Relaxed structures from a DFT study of MoF6 adsorbed on fluorinated monoclinic HfO2(001), with 7.6 bridging F per nm²

They can include metastable forms and reference structures, such as a clean host or a free molecule. Learned potentials proposed many of the starting structures, and made any amorphous part.

A slab (F22Hf32MoO56), relaxed in r2SCAN+rVV10 with the first 28 atoms held:
111
Lattice="10.179 0 0 0 10.3684 0 0 0 31" pbc="T T F"
F 4.031 1.17 5
F 9.121 1.17 5
F 4.032 6.354 5
F 9.121 6.354 5
O 4.256 3.743 5.235
O 9.346 3.743 5.235
O 4.256 8.927 5.235
O 9.346 8.927 5.235
F 1.398 0.967 5.609
F 6.487 0.967 5.609
F 1.398 6.151 5.609
F 6.488 6.151 5.609
Hf 3.034 4.912 6.149
Hf 8.123 4.912 6.149
Hf 3.034 10.096 6.149
Hf 8.123 10.096 6.149
Hf 0.001 2.387 6.374
Hf 5.09 2.387 6.374
Hf 0.001 7.572 6.374
Hf 5.09 7.572 6.374
O 1.676 3.53 6.748
O 6.765 3.53 6.748
O 1.676 8.714 6.748
O 6.765 8.714 6.748
O 3.606 1.24 7.465
O 8.695 1.24 7.466
O 3.606 6.424 7.466
O 8.695 6.424 7.465
O 4.037 3.889 7.762
O 9.13 3.887 7.76
O 4.037 9.074 7.775
O 9.13 9.076 7.773
O 0.849 1.597 8.273
O 5.936 1.607 8.276
O 0.853 6.784 8.262
O 5.934 6.796 8.271
Hf 2.462 2.773 8.657
Hf 7.557 2.769 8.661
Hf 2.456 7.965 8.672
Hf 7.548 7.965 8.666
Hf 4.719 0.218 9.119
Hf 9.807 0.22 9.132
Hf 4.698 5.412 9.106
Hf 9.796 5.406 9.099
O 1.263 4.211 9.444
O 6.362 4.225 9.423
O 6.387 9.432 9.44
O 1.277 9.407 9.466
O 8.226 6.501 10.037
O 3.138 1.322 10.059
O 8.221 1.32 10.086
O 3.133 6.513 10.054
O 3.602 3.841 10.321
O 8.708 3.827 10.319
O 8.717 9.027 10.348
O 3.626 9.04 10.356
O 0.391 6.129 10.941
O 0.38 0.931 10.992
O 5.47 0.914 10.987
O 5.465 6.107 10.951
Hf 7.149 4.958 11.237
Hf 2.037 4.934 11.277
Hf 2.076 10.139 11.331
Hf 7.16 10.135 11.313
Hf 4.236 2.372 11.71
Hf 4.305 7.597 11.731
Hf 9.419 7.596 11.725
Hf 9.355 2.386 11.755
O 6.02 8.639 12.037
O 5.902 3.531 12.072
O 0.784 3.558 12.133
O 0.873 8.726 12.128
O 2.699 6.48 12.625
O 7.851 6.465 12.598
O 2.669 1.306 12.653
O 7.77 1.297 12.739
O 3.139 3.942 12.883
O 8.207 3.957 12.853
O 8.327 9.148 12.943
O 3.214 9.154 12.973
O 4.964 1.739 13.634
O 5.044 6.851 13.623
O 10.084 1.666 13.728
O 10.168 6.845 13.656
Hf 6.625 2.851 13.911
Hf 6.809 7.831 13.944
Hf 1.68 2.727 14.014
Hf 1.714 7.947 14.01
Hf 8.879 5.379 14.214
Hf 3.691 5.453 14.219
Hf 8.86 0.194 14.369
Hf 3.782 0.268 14.463
F 5.479 9.296 14.543
F 5.512 4.463 14.551
F 0.33 9.395 14.738
F 0.396 4.248 14.772
O 7.094 1.135 15.104
O 7.569 6.415 15.13
O 2.367 1.352 15.198
F 8.055 3.682 15.25
O 2.462 6.563 15.18
F 2.89 3.899 15.346
F 7.863 8.97 15.348
F 2.771 9.097 15.442
F 4.948 0.569 16.243
F 5.939 2.802 16.237
F 8.863 0.612 16.475
Mo 6.829 1.23 16.923
F 6.869 9.913 17.56
F 7.937 2.376 17.768
F 5.692 1.591 18.315

A slab (F22Hf32MoO56), relaxed in r2SCAN+rVV10 with the first 28 atoms held:
111
Lattice="10.179 0 0 0 10.3684 0 0 0 31" pbc="T T F"
F 4.031 1.17 5
F 9.121 1.17 5
F 4.032 6.354 5
F 9.121 6.354 5
O 4.256 3.743 5.235
O 9.346 3.743 5.235
O 4.256 8.927 5.235
O 9.346 8.927 5.235
F 1.398 0.967 5.609
F 6.487 0.967 5.609
F 1.398 6.151 5.609
F 6.488 6.151 5.609
Hf 3.034 4.912 6.149
Hf 8.123 4.912 6.149
Hf 3.034 10.096 6.149
Hf 8.123 10.096 6.149
Hf 0.001 2.387 6.374
Hf 5.09 2.387 6.374
Hf 0.001 7.572 6.374
Hf 5.09 7.572 6.374
O 1.676 3.53 6.748
O 6.765 3.53 6.748
O 1.676 8.714 6.748
O 6.765 8.714 6.748
O 3.606 1.24 7.465
O 8.695 1.24 7.466
O 3.606 6.424 7.466
O 8.695 6.424 7.465
O 4.039 3.888 7.761
O 9.129 3.886 7.759
O 4.043 9.075 7.772
O 9.127 9.076 7.773
O 0.845 1.602 8.274
O 5.942 1.6 8.275
O 0.851 6.789 8.262
O 5.936 6.792 8.268
Hf 2.463 2.77 8.654
Hf 7.557 2.772 8.664
Hf 2.459 7.963 8.665
Hf 7.546 7.967 8.666
Hf 4.726 0.216 9.124
Hf 9.801 0.22 9.129
Hf 4.699 5.41 9.104
Hf 9.798 5.407 9.101
O 1.272 4.22 9.428
O 6.358 4.22 9.426
O 1.281 9.417 9.441
O 6.383 9.419 9.463
O 3.133 6.508 10.05
O 8.22 6.506 10.045
O 3.143 1.319 10.058
O 8.214 1.322 10.111
O 3.606 3.835 10.321
O 8.705 3.833 10.313
O 3.626 9.029 10.344
O 8.715 9.03 10.349
O 0.379 6.116 10.943
O 5.472 6.114 10.944
O 0.382 0.923 10.977
O 5.478 0.923 10.993
Hf 7.155 4.965 11.236
Hf 2.037 4.937 11.267
Hf 2.066 10.119 11.306
Hf 7.166 10.126 11.339
Hf 4.232 2.368 11.709
Hf 4.304 7.587 11.729
Hf 9.393 7.595 11.734
Hf 9.363 2.378 11.752
O 5.893 3.547 12.08
O 0.794 3.551 12.097
O 0.883 8.678 12.076
O 5.983 8.672 12.07
O 2.682 1.284 12.642
O 2.716 6.46 12.621
O 7.816 6.461 12.62
O 7.734 1.294 12.815
O 3.139 3.93 12.886
O 8.22 3.954 12.851
O 3.195 9.129 12.942
O 8.314 9.125 12.949
O 10.086 1.687 13.638
O 5.059 6.842 13.634
O 10.165 6.807 13.645
O 4.986 1.712 13.657
Hf 6.659 2.821 13.856
Hf 1.645 2.755 14.003
Hf 1.711 7.904 13.98
Hf 6.793 7.902 13.971
Hf 3.713 5.432 14.226
Hf 8.831 5.409 14.23
Hf 3.695 0.267 14.382
Hf 8.908 0.254 14.465
F 5.469 4.353 14.628
F 0.326 9.351 14.607
F 5.431 9.355 14.604
F 0.318 4.226 14.77
O 2.304 1.353 15.152
O 2.475 6.546 15.171
O 7.58 6.512 15.16
F 7.909 3.748 15.271
F 2.835 3.907 15.351
F 2.735 9.094 15.4
F 7.807 9.106 15.381
O 7.066 1.313 15.453
F 9.473 0.775 16.209
F 4.663 0.674 16.29
F 5.632 2.993 16.779
Mo 6.337 1.323 17.119
F 6.685 9.953 17.505
F 7.78 1.971 17.983
F 5.314 1.391 18.654
